Computed properties of KCu2PO4 (I-42m)

This crystal was derived from KAg2PO4 (I-42m; itself a constructed crystal) by replacing Ag by Cu.

How was it computed?
r2SCAN: meta-GGA DFT (VASP), gave the structure
HSE06: hybrid DFT (VASP), at the r2SCAN geometry
PBEsol: plane-wave DFT (VASP), relaxed for itself

Computing times, on virtual CPUs of a shared Intel Xeon server
Method | k-points | One run
r2SCAN (VASP) | 10×10×10 | not given
PBEsol (VASP) | 10×10×10 | not given
TASK (GPAW) | 10×10×10 | 5.4 min on 6 CPUs
HSE06 (VASP) | 10×10×10 | not given
LC-ωPBE (VASP) | 3×3×3 | not given
RPA@r2SCAN (VASP) | n/a | not given
One run is the wall time to compute the 8-atom cell from scratch, at fixed geometry with those k-points, plus any analysis of its bands, orbitals and charges, which differs between methods. HSE06 (VASP) takes its exact exchange from every second k-point along each axis. Semilocal runs correct the energies, forces and stresses of LC-ωPBE (VASP) for a coarse k-mesh, and a single run's time leaves them out. The RPA's time for a cell covers about twenty starts of its program, on the primitive cell and several k-meshes, which count as one run.

A machine-learned potential finds that this structure, once disturbed, distorts and gains at least 46 meV per atom. The formation energy's elemental references include orthorhombic P.

What does the calculation predict?
Method | Band gap (eV) | Formation energy (eV/atom) | Volume per atom (Å³) | Harmonic-mean electron mass (m_e)
r2SCAN | 0.74 | −1.645 | 12.10 | 0.448
HSE06 | 2.38 | n/a | n/a | n/a
PBEsol | 0.34 | −1.499 | 11.93 | 0.417

In r2SCAN the gap is indirect; the valence edge is mainly Cu d; the conduction edge is mainly Cu s, O s and Cu d. LC-ωPBE typically makes a semiconductor's gap 4.5 eV too wide. The hybrid LC-ωPBE in the program VASP disagrees on the band gap, giving 8.04 eV.

What is known of its stability?
At 0 K, the machine-learned potential MACE-MPA-0 finds it unstable, with imaginary vibration at the zone centre (down to 82i cm⁻¹). The RPA's numerical error is about 5 meV per atom in a crystal with a clear gap and 15 in one without, or at times three times that, so it doesn't resolve smaller differences. In RPA@r2SCAN (VASP), at the r2SCAN geometry, this crystal's formation energy from the elements is −1.676 eV/atom.

Where are the atoms?
data_KCu2PO4
_symmetry_space_group_name_H-M 'I-42m'
_symmetry_Int_Tables_number 121
_cell_length_a 5.312
_cell_length_b 5.312
_cell_length_c 6.86
_cell_angle_alpha 90
_cell_angle_beta 90
_cell_angle_gamma 90
loop_
_atom_site_label
_atom_site_fract_x
_atom_site_fract_y
_atom_site_fract_z
O1 0.1678 0.1678 0.3684
P1 0 0 0.5
K1 0 0 0
Cu1 0 0.5 0.25